Relaxed point defects in TeAlGaO6 (P42nm)

Each is one defect in a periodic cell, named by the atoms that it adds and removes. Nearby atoms may have rearranged, and its site needn't be the most stable one. Unless it was free, the lattice is the bulk crystal's, which may come from another functional.

One interstitial Ga atom (Al10Ga11O60Te10, charge +3), loosely relaxed in r2SCAN:
91
Lattice="0 4.5058 8.8541 9.0116 -4.5058 0 4.5058 9.0116 0" pbc="T T T"
O 10.251 1.417 -0.001
Ga 6.744 -2.438 1.426
O 3.555 0.882 1.403
Ga 6.697 2.468 1.415
O 9.86 -0.799 1.483
Ga 2.194 2.293 1.45
Ga 11.253 2.32 1.462
O 5.295 3.722 1.49
O 9.857 3.701 1.48
O 8.089 5.341 1.479
O 12.646 5.315 1.495
O 3.56 5.385 1.478
Ga 6.678 6.706 1.45
O 5.373 8.163 1.474
O 5.472 -0.741 1.57
O 7.973 0.768 1.608
Al 6.689 0.007 2.816
O 7.689 -1.444 2.97
Ga 4.091 0.035 2.96
Al 9.256 0.065 2.967
O 1.34 1.366 3.003
O 5.753 1.497 2.97
O 10.334 1.464 2.989
O 3.107 3.149 3.004
O 7.626 3.172 2.987
Al 8.972 4.525 2.964
Al 4.411 4.559 2.96
O 5.774 5.861 2.999
O 10.318 5.879 2.997
O 7.589 7.536 2.978
O 3.147 7.675 2.997
Al 4.52 8.978 2.962
O 7.903 0.795 4.208
O 10.068 8.249 4.246
Te 11.246 2.319 4.446
O 0.862 3.674 4.401
O 5.338 3.693 4.396
O 9.887 3.681 4.387
O 3.534 5.408 4.391
O 8.051 5.354 4.396
O 12.614 5.351 4.391
Te 6.684 6.71 4.449
O 5.392 8.135 4.4
O 3.546 0.905 4.482
Te 2.197 2.285 4.46
Te 6.697 2.401 4.466
Te 11.262 6.646 4.471
Ga 8.957 0.009 5.9
O 5.866 1.444 5.891
O 10.305 1.45 5.882
O 3.08 3.127 5.928
O 7.636 3.098 5.934
Ga 4.415 4.549 5.899
Ga 8.977 4.522 5.902
O 5.831 5.918 5.948
O 10.314 5.945 5.938
O 3.085 7.63 5.942
O 7.635 7.583 5.879
O 12.098 7.597 5.897
Ga 4.508 9.001 5.915
Ga 9.003 9.019 5.902
O 5.831 10.452 5.926
O 8.057 0.881 7.408
Al 6.733 2.258 7.402
O 0.9 3.642 7.406
O 5.405 3.649 7.409
O 9.871 3.642 7.421
O 3.548 5.411 7.417
O 8.031 5.387 7.43
Al 2.194 6.775 7.399
Al 6.72 6.779 7.387
Al 11.217 6.778 7.421
O 5.381 8.145 7.436
O 9.902 8.153 7.4
O 3.529 9.916 7.403
O 8.071 9.903 7.409
Al 6.741 11.278 7.404
O 3.19 3.122 8.849
Te 4.491 4.539 8.818
Te 8.953 4.502 8.839
O 1.29 5.919 8.813
O 5.834 5.918 8.841
O 7.655 7.627 8.79
O 12.135 7.648 8.803
O 3.097 7.66 8.81
Te 4.426 9.048 8.842
Te 8.974 9.028 8.841
Te 13.511 9.005 8.84
O 5.81 10.406 8.794
O 10.308 10.417 8.795
O 7.619 3.115 8.85

One interstitial Ga atom (Al10Ga11O60Te10, charge +1), loosely relaxed in r2SCAN:
91
Lattice="0 4.5058 8.8541 9.0116 -4.5058 0 4.5058 9.0116 0" pbc="T T T"
O 3.123 -1.327 0.029
Te 4.518 0.011 0.007
Ga 2.033 2.262 1.437
Ga 6.906 2.313 1.42
O 3.685 5.484 1.418
Ga 6.795 -2.282 1.456
O 5.367 -0.927 1.472
O 9.787 -0.829 1.474
O 8.17 0.898 1.48
Ga 11.223 2.286 1.451
O 5.329 3.584 1.531
O 9.838 3.649 1.47
O 12.597 5.309 1.462
O 8.16 5.371 1.468
Ga 6.711 6.71 1.458
O 5.302 8.075 1.458
O 3.708 0.873 1.568
O 3.098 3.362 2.726
O 1.222 1.311 2.825
O 6.039 1.321 2.944
Ga 4.389 2.138 2.935
Al 4.397 4.741 2.922
Al 4.509 8.977 2.931
O 7.643 -1.357 2.984
Al 4.528 -0.429 2.989
Al 8.98 0.018 2.959
O 10.367 1.347 2.982
O 7.665 3.219 2.993
Al 9.027 4.546 2.952
O 5.841 5.828 3.009
O 10.393 5.839 2.987
O 7.602 7.545 2.976
O 3.133 7.643 2.997
O 3.904 0.765 4.191
O 5.259 3.466 4.285
O 8.152 0.943 4.394
Te 11.223 2.263 4.433
O 9.866 3.616 4.379
O 0.74 3.68 4.412
O 3.593 5.41 4.412
O 8.124 5.406 4.391
O 12.673 5.359 4.388
Te 11.33 6.696 4.439
O 9.948 7.985 4.42
O 5.389 8.103 4.388
Te 6.858 2.297 4.458
Te 6.717 6.72 4.461
Te 2.015 2.249 4.557
Ga 8.978 0.019 5.933
O 5.949 1.414 5.896
O 10.389 1.398 5.927
O 7.603 3.188 5.94
Ga 4.396 4.46 5.925
Ga 9.036 4.544 5.891
O 5.874 5.829 5.915
O 10.452 5.849 5.924
O 3.076 7.617 5.917
O 7.58 7.632 5.901
O 12.127 7.596 5.93
Ga 4.484 8.96 5.921
Ga 9.049 9.022 5.851
O 3.032 3.186 6.106
O 5.773 10.379 6.115
O 8.092 0.916 7.416
Al 6.748 2.27 7.41
O 0.848 3.589 7.446
O 5.395 3.614 7.429
O 9.882 3.61 7.417
O 8.106 5.433 7.401
Al 6.733 6.745 7.389
Al 11.253 6.745 7.394
Al 2.23 6.76 7.4
O 5.349 8.036 7.439
O 9.897 8.112 7.381
O 3.564 9.865 7.444
O 8.14 9.934 7.385
O 3.625 5.454 7.467
Al 6.751 11.272 7.46
O 7.625 3.165 8.811
Te 8.986 4.529 8.831
O 1.33 5.843 8.784
O 10.352 5.877 8.809
O 3.083 7.636 8.837
O 7.636 7.683 8.767
O 12.089 7.659 8.789
Te 9.02 9.033 8.818
Te 13.474 8.986 8.85
O 5.894 10.289 8.834
O 10.382 10.379 8.802
O 5.903 5.854 8.851
Te 4.467 8.973 8.852

One interstitial Ga atom (Al10Ga11O60Te10, charge +2, atomic moments summing to 0.9 μB), loosely relaxed in r2SCAN:
91
Lattice="0 4.5058 8.8541 9.0116 -4.5058 0 4.5058 9.0116 0" pbc="T T T"
O 3.12 -1.327 0.002
O 5.895 1.354 0
Ga 2.02 2.247 1.425
Ga 6.943 2.297 1.417
O 3.657 5.434 1.442
Ga 6.794 -2.278 1.462
O 5.351 -0.918 1.472
O 9.791 -0.847 1.478
O 8.184 0.885 1.48
Ga 11.209 2.274 1.456
O 9.834 3.65 1.476
O 12.637 5.332 1.478
O 8.156 5.379 1.472
Ga 6.723 6.724 1.454
O 5.319 8.094 1.473
O 3.694 0.888 1.564
O 5.297 3.56 1.56
Ga 4.455 2.188 2.813
O 1.27 1.311 2.902
O 3.036 3.308 2.86
Al 4.483 8.961 2.95
O 7.635 -1.345 2.99
Al 4.504 -0.38 2.985
Al 8.985 0.011 2.961
O 6.041 1.285 2.958
O 10.367 1.337 2.989
O 7.665 3.203 2.992
Al 9.023 4.55 2.956
Al 4.418 4.769 2.955
O 5.853 5.845 3.003
O 10.381 5.858 2.99
O 3.125 7.633 2.995
O 7.591 7.583 2.984
O 3.825 0.881 4.205
O 5.278 3.477 4.269
O 8.164 0.926 4.399
Te 11.212 2.265 4.436
O 0.776 3.644 4.403
O 9.863 3.62 4.381
O 3.597 5.418 4.423
O 8.12 5.413 4.389
O 12.657 5.371 4.386
Te 11.309 6.718 4.438
O 9.913 8.033 4.418
O 5.374 8.097 4.391
Te 2.052 2.232 4.513
Te 6.867 2.284 4.464
Te 6.724 6.733 4.462
Ga 8.989 0.004 5.931
O 5.944 1.411 5.894
O 10.391 1.384 5.926
O 7.608 3.18 5.942
Ga 4.43 4.464 5.905
Ga 9.031 4.548 5.892
O 5.882 5.837 5.915
O 10.436 5.871 5.921
O 3.067 7.615 5.921
O 12.119 7.608 5.924
O 7.575 7.653 5.903
Ga 4.467 8.957 5.91
Ga 9.037 9.033 5.865
O 3.047 3.132 6.001
O 5.822 10.348 6.049
O 8.1 0.904 7.422
Al 6.756 2.26 7.412
O 0.861 3.571 7.437
O 5.387 3.601 7.412
O 9.887 3.603 7.416
O 3.618 5.424 7.444
O 8.106 5.434 7.405
Al 2.229 6.749 7.396
Al 6.735 6.752 7.39
Al 11.246 6.754 7.394
O 5.342 8.043 7.439
O 9.895 8.121 7.391
O 3.571 9.877 7.432
O 8.14 9.943 7.391
Al 6.748 11.256 7.443
O 7.622 3.167 8.813
Te 8.992 4.52 8.827
O 1.34 5.825 8.786
O 10.357 5.869 8.809
O 12.099 7.647 8.804
O 7.627 7.696 8.771
Te 4.454 8.978 8.846
Te 9.023 9.039 8.83
O 5.881 10.287 8.838
O 10.389 10.38 8.81
Te 4.523 4.509 8.851
O 3.087 7.623 8.852
Te 13.477 8.973 8.85

One interstitial Al atom (Al11Ga10O60Te10, charge +3), loosely relaxed in r2SCAN:
91
Lattice="0 4.5058 8.8541 9.0116 -4.5058 0 4.5058 9.0116 0" pbc="T T T"
O 3.026 -1.177 0.17
O 1.482 1.168 0.169
Ga 6.764 -2.255 1.475
O 5.387 -0.841 1.494
O 9.778 -0.837 1.495
O 3.746 0.946 1.51
O 8.143 0.892 1.477
Ga 11.211 2.189 1.479
Ga 6.813 2.314 1.472
Ga 2.253 2.611 1.481
O 9.882 3.611 1.484
O 5.376 3.669 1.478
O 3.635 5.336 1.478
O 8.248 5.344 1.498
O 12.642 5.339 1.493
Ga 6.764 6.406 1.473
O 5.273 8.061 1.509
Al 2.254 0.003 1.615
O 1.477 1.231 2.859
O 7.546 7.789 2.861
O 7.627 -1.339 2.994
Al 4.689 0.046 3.01
Al 8.957 0.018 2.972
O 10.355 1.305 3.014
O 5.928 1.386 2.99
O 3.152 3.178 3.022
O 7.67 3.193 3.006
Al 4.51 4.506 2.985
Al 9.063 4.488 2.981
O 5.865 5.838 3.013
O 10.399 5.84 2.993
O 3.086 7.619 2.994
Al 4.324 8.955 3.007
O 0.861 3.524 4.346
O 3.659 0.902 4.366
O 8.141 0.899 4.402
Te 2.274 2.23 4.448
Te 6.787 2.286 4.444
O 5.387 3.612 4.391
O 9.883 3.594 4.408
O 3.626 5.401 4.388
O 12.657 5.417 4.391
O 8.151 5.485 4.35
Te 6.745 6.783 4.443
Te 11.261 6.755 4.435
O 5.363 8.123 4.357
O 9.877 8.099 4.399
Te 11.239 2.218 4.451
Ga 9.016 -0.038 5.867
O 5.926 1.398 5.913
O 3.09 3.125 5.932
O 7.614 3.148 5.929
Ga 4.503 4.516 5.872
Ga 9.019 4.508 5.889
O 1.409 5.839 5.948
O 5.908 5.915 5.916
O 10.42 5.869 5.911
O 3.091 7.601 5.922
O 12.115 7.614 5.92
O 7.595 7.687 5.895
Ga 4.491 8.992 5.893
Ga 9.021 9.053 5.906
O 5.925 10.367 5.91
O 8.146 0.938 7.406
Al 6.766 2.255 7.389
O 0.866 3.595 7.436
O 5.375 3.562 7.405
O 3.641 5.394 7.441
O 8.118 5.43 7.382
Al 2.262 6.725 7.401
Al 11.244 6.722 7.378
Al 6.781 6.798 7.377
O 5.391 8.103 7.413
O 9.909 8.101 7.386
O 3.619 9.911 7.412
Al 6.751 11.286 7.401
O 9.875 3.537 7.464
O 8.159 9.988 7.467
O 7.604 3.165 8.817
Te 4.633 4.537 8.825
Te 8.96 4.529 8.829
O 10.37 5.836 8.801
O 5.928 5.897 8.808
O 3.134 7.643 8.79
O 12.099 7.615 8.811
O 7.654 7.688 8.796
Te 4.506 9.009 8.833
Te 9.07 8.99 8.841
Te 13.396 8.973 8.822
O 5.883 10.368 8.787
O 10.427 10.353 8.818

One interstitial Al atom (Al11Ga10O60Te10, charge +2, atomic moments summing to 0.9 μB), loosely relaxed in r2SCAN:
91
Lattice="0 4.5058 8.8541 9.0116 -4.5058 0 4.5058 9.0116 0" pbc="T T T"
O 3.017 -1.185 0.163
O 1.495 1.182 0.161
Ga 6.766 -2.256 1.479
O 5.398 -0.845 1.503
O 9.783 -0.838 1.497
O 3.748 0.947 1.515
O 8.143 0.893 1.48
Ga 11.213 2.191 1.479
Ga 6.811 2.313 1.473
Ga 2.256 2.597 1.481
O 9.882 3.613 1.489
O 5.379 3.669 1.477
O 3.636 5.343 1.478
O 8.245 5.347 1.501
O 12.632 5.346 1.505
Ga 6.758 6.415 1.476
O 5.274 8.055 1.515
Al 2.254 0.001 1.599
O 1.465 1.215 2.836
O 7.555 7.796 2.841
O 7.627 -1.335 2.994
Al 4.682 0.041 3.008
Al 8.959 0.019 2.973
O 10.355 1.309 3.01
O 5.924 1.384 2.987
O 3.157 3.187 3.008
O 7.669 3.195 3.001
Al 4.509 4.505 2.98
Al 9.061 4.489 2.983
O 5.861 5.827 3.009
O 10.395 5.839 2.995
O 3.09 7.625 2.993
Al 4.337 8.963 3.003
O 0.85 3.544 4.348
O 3.668 0.888 4.369
O 8.138 0.904 4.398
Te 6.784 2.285 4.442
O 5.385 3.611 4.389
O 9.885 3.593 4.406
O 3.628 5.402 4.386
O 12.657 5.418 4.393
O 8.159 5.466 4.357
Te 2.231 6.724 4.45
Te 6.748 6.783 4.448
Te 11.262 6.756 4.438
O 5.357 8.131 4.364
O 9.875 8.094 4.4
Te 2.269 2.229 4.453
Ga 9.014 -0.036 5.864
O 5.923 1.397 5.913
O 3.098 3.129 5.943
O 7.614 3.148 5.928
Ga 4.503 4.516 5.872
Ga 9.019 4.505 5.889
O 1.41 5.843 5.948
O 5.909 5.909 5.927
O 10.419 5.864 5.917
O 3.092 7.606 5.924
O 12.11 7.615 5.926
O 7.604 7.684 5.92
Ga 4.495 8.996 5.897
Ga 9.018 9.051 5.908
O 5.921 10.365 5.94
O 8.132 0.942 7.384
Al 6.765 2.254 7.385
O 0.863 3.591 7.419
O 5.387 3.56 7.392
O 3.643 5.401 7.429
O 8.119 5.427 7.385
Al 2.265 6.723 7.402
Al 11.241 6.72 7.379
Al 6.782 6.797 7.381
O 5.391 8.097 7.414
O 9.91 8.101 7.389
O 3.611 9.91 7.411
Al 6.748 11.292 7.404
O 9.875 3.536 7.463
O 8.16 9.991 7.473
O 7.606 3.161 8.816
Te 4.642 4.535 8.818
Te 8.96 4.524 8.833
O 10.366 5.835 8.802
O 5.939 5.903 8.811
O 3.133 7.647 8.789
O 12.085 7.607 8.811
O 7.657 7.688 8.8
Te 4.504 9.01 8.831
Te 9.071 8.992 8.843
Te 13.384 8.977 8.813
O 5.882 10.367 8.787
O 10.428 10.355 8.819

One interstitial Te atom (Al10Ga10O60Te11, charge +6), loosely relaxed in r2SCAN:
91
Lattice="0 4.5058 8.8541 9.0116 -4.5058 0 4.5058 9.0116 0" pbc="T T T"
O 3.11 -1.162 0.12
O 1.489 1.068 0.22
Ga 6.789 -2.215 1.455
O 9.73 -0.855 1.468
O 5.424 -0.776 1.462
O 8.184 0.901 1.452
O 3.763 0.97 1.497
Ga 11.161 2.162 1.465
Ga 6.899 2.256 1.464
Ga 2.197 2.647 1.477
O 9.893 3.618 1.465
O 5.403 3.737 1.468
Ga 6.633 5.21 1.548
O 3.581 5.303 1.461
O 12.629 5.339 1.459
O 8.381 5.479 1.476
O 5.134 7.944 1.5
Te 2.276 -0.22 1.568
O 1.476 1.142 2.784
O 7.628 3.323 2.943
O 7.672 7.824 2.915
O 7.626 -1.303 2.977
Al 8.951 0.027 2.955
Al 4.797 0.087 3.038
O 10.349 1.283 3
O 5.957 1.44 2.954
O 12.055 3.101 2.974
O 3.118 3.155 3.007
Al 4.386 4.515 3.022
Al 9.156 4.528 2.969
O 5.802 5.853 3.035
O 10.45 5.865 2.979
Al 4.221 8.949 3.004
O 0.865 3.493 4.326
O 8.157 5.521 4.314
O 5.371 8.114 4.295
O 3.689 0.952 4.351
O 8.158 0.96 4.37
Te 11.199 2.218 4.432
Te 6.798 2.342 4.426
O 5.35 3.622 4.37
O 9.862 3.595 4.391
O 3.579 5.4 4.396
O 12.681 5.448 4.373
Te 11.287 6.789 4.427
O 9.904 8.127 4.401
Te 2.305 2.253 4.505
Te 6.727 6.761 4.456
Ga 9.026 -0.027 5.831
Ga 4.511 8.995 5.843
O 5.943 1.429 5.879
O 7.613 3.21 5.9
Ga 4.494 4.536 5.854
Ga 9.024 4.543 5.87
O 1.422 5.835 5.946
O 5.901 5.924 5.928
O 10.42 5.885 5.87
O 3.098 7.621 5.867
O 12.122 7.641 5.913
O 7.576 7.723 5.869
Ga 9.027 9.078 5.891
O 5.946 10.35 5.923
O 3.078 3.154 5.975
O 8.165 0.984 7.349
Al 6.789 2.283 7.343
Al 11.203 6.722 7.338
Al 2.306 6.778 7.32
O 3.58 9.929 7.345
O 9.88 3.526 7.441
O 5.403 3.567 7.352
O 3.678 5.431 7.444
O 8.134 5.487 7.371
Al 6.805 6.876 7.363
O 5.345 8.11 7.395
O 9.891 8.098 7.354
Al 6.737 11.246 7.44
O 0.841 3.581 7.464
O 8.188 10.02 7.468
O 7.591 3.205 8.78
Te 8.965 4.536 8.787
Te 4.755 4.573 8.751
O 10.379 5.815 8.774
O 5.967 5.976 8.801
O 3.114 7.617 8.788
O 12.037 7.599 8.785
O 7.614 7.825 8.838
Te 4.405 9.037 8.761
Te 9.143 9.027 8.812
Te 13.278 8.967 8.759
O 5.855 10.332 8.823
O 10.495 10.363 8.782

One interstitial Te atom (Al10Ga10O60Te11, charge +4), loosely relaxed in r2SCAN:
91
Lattice="0 4.5058 8.8541 9.0116 -4.5058 0 4.5058 9.0116 0" pbc="T T T"
O 10.423 1.183 0.039
O 3.118 3.22 0.022
O 3.092 -1.173 0.055
Ga 6.738 -2.335 1.47
O 9.651 -0.991 1.482
O 5.422 -0.949 1.468
O 8.126 0.855 1.47
O 4.159 1.03 1.454
Ga 6.803 2.274 1.452
Ga 11.131 2.327 1.481
O 9.815 3.631 1.477
O 5.411 3.658 1.472
O 3.672 5.329 1.493
O 12.603 5.281 1.469
O 8.214 5.364 1.469
Ga 6.862 6.631 1.458
O 5.304 8.154 1.471
Te 2.175 0.743 1.594
Ga 2.348 4.002 1.591
O 10.418 1.17 2.917
O 7.617 7.793 2.904
O 7.6 -1.407 3.01
Al 4.741 -0.015 2.982
Al 8.848 -0.04 2.978
O 5.974 1.335 3.009
O 3.158 3.148 3.012
O 7.654 3.18 2.984
Al 4.681 4.512 3.014
Al 9.008 4.491 2.966
O 10.371 5.797 3.002
O 5.915 5.884 2.957
O 3.068 7.574 2.978
Al 4.258 8.919 3.056
O 1.116 1.338 3.174
O 3.612 0.932 4.312
O 8.161 0.899 4.392
Te 6.803 2.268 4.432
O 9.871 3.511 4.362
O 0.868 3.592 4.362
O 5.417 3.607 4.401
O 12.531 5.314 4.437
O 3.656 5.382 4.358
O 8.149 5.443 4.356
Te 6.778 6.791 4.418
O 5.341 8.08 4.357
O 9.87 8.077 4.404
Te 2.247 2.279 4.497
Te 2.224 6.665 4.455
Te 11.222 6.71 4.452
Ga 8.995 -0.056 5.851
O 5.903 1.376 5.874
O 7.626 3.106 5.923
O 3.087 3.169 5.948
Ga 4.508 4.55 5.878
Ga 9.028 4.451 5.862
O 1.416 5.81 5.949
O 10.387 5.83 5.927
O 5.936 5.905 5.887
O 3.092 7.573 5.912
O 12.096 7.566 5.915
O 7.608 7.681 5.882
Ga 4.503 8.981 5.878
Ga 9.008 9.044 5.878
O 5.912 10.394 5.942
O 8.038 0.856 7.34
O 5.397 3.537 7.337
O 8.162 5.429 7.35
Al 6.827 6.77 7.344
Al 6.726 2.205 7.352
O 0.81 3.547 7.422
O 9.868 3.547 7.441
Al 11.22 6.659 7.376
Al 2.27 6.775 7.411
O 5.425 8.064 7.377
O 9.882 8.054 7.403
O 3.654 9.891 7.415
O 8.139 9.978 7.421
Al 6.761 11.305 7.404
O 3.692 5.445 7.482
O 1.242 5.779 8.739
O 6.056 5.817 8.736
O 7.57 3.108 8.777
Te 4.723 4.484 8.796
Te 8.885 4.476 8.802
O 12.061 7.543 8.814
O 7.635 7.682 8.785
Te 13.305 8.93 8.752
Te 4.622 8.993 8.786
Te 9.015 8.999 8.811
O 10.404 10.315 8.789
O 5.911 10.4 8.822

One interstitial Te atom (Al10Ga10O60Te11, charge +5, atomic moments summing to 0.9 μB), loosely relaxed in r2SCAN:
91
Lattice="0 4.5058 8.8541 9.0116 -4.5058 0 4.5058 9.0116 0" pbc="T T T"
O 3.168 -1.221 0.031
O 1.45 1.128 0.135
Ga 6.79 -2.198 1.456
O 5.429 -0.776 1.462
O 9.77 -0.839 1.471
O 3.763 0.942 1.48
O 8.191 0.898 1.462
Ga 6.897 2.237 1.463
Ga 11.187 2.191 1.462
Ga 2.17 2.531 1.473
O 9.897 3.632 1.468
O 5.386 3.721 1.47
Ga 6.636 5.153 1.546
O 3.593 5.329 1.459
O 12.621 5.386 1.46
O 8.375 5.478 1.477
O 4.99 7.929 1.452
Te 6.805 8.609 1.59
O 1.426 1.231 2.868
O 7.629 3.324 2.932
O 7.641 -1.301 2.983
Al 8.977 0.029 2.961
Al 4.791 0.093 3.042
O 10.357 1.308 2.998
O 5.955 1.444 2.955
O 12.052 3.132 2.992
O 3.112 3.156 2.986
Al 4.368 4.511 3.013
Al 9.16 4.533 2.977
O 5.82 5.859 3.019
O 10.436 5.885 2.987
O 7.796 7.721 3.017
Al 4.235 8.985 2.99
O 3.68 0.942 4.342
O 0.863 3.537 4.341
O 8.154 5.474 4.344
O 5.393 8.11 4.282
O 8.154 0.97 4.367
Te 11.206 2.23 4.442
Te 6.799 2.346 4.423
O 5.358 3.634 4.36
O 9.865 3.6 4.398
O 3.585 5.409 4.391
O 12.662 5.437 4.386
Te 11.293 6.797 4.431
O 9.943 8.16 4.416
Te 2.266 2.237 4.463
Te 6.749 6.748 4.464
Ga 9.028 -0.024 5.839
Ga 4.481 4.521 5.849
Ga 4.512 8.983 5.842
O 5.931 1.448 5.878
O 3.074 3.135 5.941
O 7.617 3.208 5.9
Ga 9.031 4.543 5.88
O 1.414 5.843 5.944
O 5.9 5.92 5.93
O 10.416 5.902 5.876
O 3.095 7.614 5.891
O 12.13 7.642 5.916
O 7.588 7.707 5.885
Ga 9.016 9.089 5.884
O 5.932 10.35 5.916
O 8.143 0.984 7.335
Al 6.789 2.294 7.343
O 5.423 3.595 7.348
Al 11.208 6.74 7.342
O 9.883 8.105 7.348
O 9.885 3.546 7.434
O 3.679 5.432 7.431
O 8.141 5.488 7.387
Al 2.274 6.742 7.359
Al 6.805 6.87 7.369
O 5.345 8.107 7.398
O 3.578 9.933 7.35
Al 6.735 11.246 7.417
O 0.836 3.578 7.462
O 8.18 10.004 7.456
O 7.605 3.209 8.78
Te 8.985 4.535 8.802
Te 4.738 4.582 8.755
O 10.382 5.836 8.778
O 5.972 5.972 8.8
O 3.106 7.616 8.802
O 12.008 7.653 8.763
O 7.614 7.825 8.849
Te 4.392 9.03 8.764
Te 9.144 9.033 8.81
Te 13.296 9.005 8.762
O 5.866 10.313 8.823
O 10.478 10.385 8.779

O in place of one Ga atom (Al10Ga9O61Te10, charge +1, atomic moments summing to 1.8 μB), loosely relaxed in r2SCAN:
90
Lattice="0 4.5058 8.8541 9.0116 -4.5058 0 4.5058 9.0116 0" pbc="T T T"
Te 9 0.004 0.003
Te 9.024 4.496 0.007
O 5.4 8.123 1.418
Ga 6.779 -2.273 1.466
O 5.372 -0.86 1.491
O 9.863 -0.852 1.49
O 8.134 0.842 1.502
O 3.634 0.853 1.468
Ga 11.286 2.242 1.465
Ga 2.247 2.26 1.452
Ga 6.748 2.256 1.463
O 5.354 3.638 1.489
O 9.887 3.649 1.499
O 12.688 5.345 1.507
O 3.66 5.357 1.479
O 8.18 5.351 1.496
Ga 6.794 6.73 1.454
Al 4.465 0.028 2.937
Al 4.628 8.894 2.894
O 7.67 -1.4 3.035
Al 9.023 0.022 2.968
O 1.318 1.36 2.987
O 5.846 1.356 2.985
O 10.378 1.368 2.987
O 3.139 3.146 2.973
O 7.652 3.139 2.992
Al 4.515 4.496 2.95
Al 9.011 4.471 2.976
O 5.908 5.803 2.965
O 10.413 5.846 3.033
O 7.716 7.612 2.961
O 3.164 7.681 2.988
O 5.461 8.033 4.224
O 3.586 0.898 4.366
O 8.111 0.881 4.383
Te 6.742 2.248 4.424
Te 2.238 2.265 4.41
O 0.888 3.642 4.373
O 5.38 3.611 4.386
O 9.907 3.612 4.385
O 3.625 5.385 4.372
O 8.15 5.383 4.389
Te 6.78 6.742 4.412
Te 2.274 6.762 4.419
O 9.833 8.2 4.389
O 12.705 5.317 4.45
Te 11.135 6.886 4.455
O 4.185 9.353 5.552
Ga 9.023 0.016 5.879
O 5.883 1.394 5.914
O 10.424 1.405 5.915
O 3.102 3.098 5.913
O 7.611 3.098 5.91
Ga 4.514 4.524 5.887
Ga 9.003 4.473 5.896
O 5.919 5.892 5.907
O 10.4 5.911 5.911
O 3.102 7.626 5.903
O 7.619 7.617 5.909
O 12.111 7.623 5.907
Ga 8.933 9.076 5.91
O 5.88 10.442 5.894
O 8.112 0.902 7.398
Al 6.752 2.252 7.39
O 0.888 3.616 7.402
O 5.407 3.602 7.405
O 9.912 3.621 7.421
O 3.61 5.399 7.409
O 8.109 5.398 7.411
Al 2.263 6.775 7.394
Al 6.747 6.763 7.388
Al 11.231 6.786 7.417
O 9.899 8.13 7.399
O 8.102 9.917 7.439
Al 6.739 11.269 7.399
O 5.452 8.086 7.495
O 3.544 10.007 7.556
Te 9.011 0.014 8.834
O 3.151 3.131 8.803
O 7.652 3.125 8.818
Te 4.513 4.493 8.841
O 5.882 5.845 8.815
O 1.361 5.882 8.801
O 10.339 5.898 8.831
O 3.142 7.644 8.801
O 7.672 7.63 8.819
O 12.128 7.687 8.818
Te 4.521 9 8.82
O 5.885 10.367 8.803
O 10.386 10.371 8.818

O in place of one Ga atom (Al10Ga9O61Te10, charge -1), loosely relaxed in r2SCAN:
90
Lattice="0 4.5058 8.8541 9.0116 -4.5058 0 4.5058 9.0116 0" pbc="T T T"
Te 8.991 0.016 0.002
Ga 11.316 2.222 1.429
Ga 6.793 6.731 1.447
O 5.397 8.14 1.441
Ga 6.775 -2.277 1.463
O 5.385 -0.858 1.482
O 9.847 -0.853 1.49
O 8.112 0.825 1.511
O 3.645 0.856 1.482
Ga 2.258 2.28 1.488
Ga 6.739 2.268 1.452
O 5.356 3.63 1.488
O 9.895 3.644 1.503
O 8.189 5.348 1.47
O 3.682 5.354 1.507
O 12.697 5.368 1.515
Al 4.482 0.005 2.943
Al 4.531 4.504 2.939
Al 4.65 8.909 2.95
O 7.677 -1.419 3.033
Al 9.005 -0.008 2.97
O 5.865 1.346 2.988
O 10.353 1.347 2.951
O 1.329 1.383 3.001
O 7.66 3.136 2.988
O 3.141 3.152 3.011
Al 9.001 4.492 2.957
O 5.933 5.789 2.956
O 10.355 5.869 2.992
O 7.736 7.605 2.953
O 3.154 7.658 2.956
O 5.475 8.056 4.258
O 3.622 0.889 4.364
O 8.128 0.886 4.392
Te 6.746 2.25 4.422
Te 11.255 2.236 4.354
O 5.397 3.616 4.376
O 9.903 3.615 4.368
O 0.901 3.668 4.384
O 12.561 5.224 4.373
O 3.637 5.425 4.365
O 8.144 5.384 4.387
Te 6.759 6.762 4.401
Te 11.162 6.812 4.447
O 9.879 8.174 4.389
Te 2.248 2.254 4.464
O 3.752 9.174 5.589
O 3.098 7.709 5.811
Ga 9.027 -0.008 5.888
O 5.895 1.394 5.912
O 10.478 1.448 5.918
O 7.616 3.101 5.907
O 3.156 3.16 5.915
Ga 4.521 4.53 5.883
Ga 8.99 4.497 5.896
O 5.923 5.886 5.9
O 10.382 5.902 5.922
O 7.639 7.592 5.904
O 12.131 7.581 5.896
Ga 8.945 9.039 5.898
O 5.929 10.467 5.913
O 8.135 0.921 7.388
Al 6.753 2.255 7.387
O 0.895 3.635 7.412
O 5.416 3.615 7.41
O 9.916 3.63 7.417
O 3.629 5.447 7.412
O 8.093 5.39 7.412
Al 11.282 6.748 7.423
Al 2.26 6.796 7.446
Al 6.71 6.806 7.382
O 9.927 8.117 7.388
O 8.136 9.907 7.431
Al 6.747 11.254 7.372
O 5.425 8.07 7.497
O 3.538 10.032 7.668
Te 9.011 0.023 8.849
O 7.657 3.123 8.813
O 3.159 3.152 8.791
Te 4.516 4.509 8.846
O 5.902 5.832 8.821
O 1.365 5.885 8.821
O 10.294 5.926 8.84
O 3.124 7.648 8.835
O 7.695 7.612 8.821
O 12.102 7.749 8.825
Te 4.535 9.013 8.793
Te 9.045 8.981 8.849
O 5.92 10.383 8.812
O 10.404 10.364 8.809
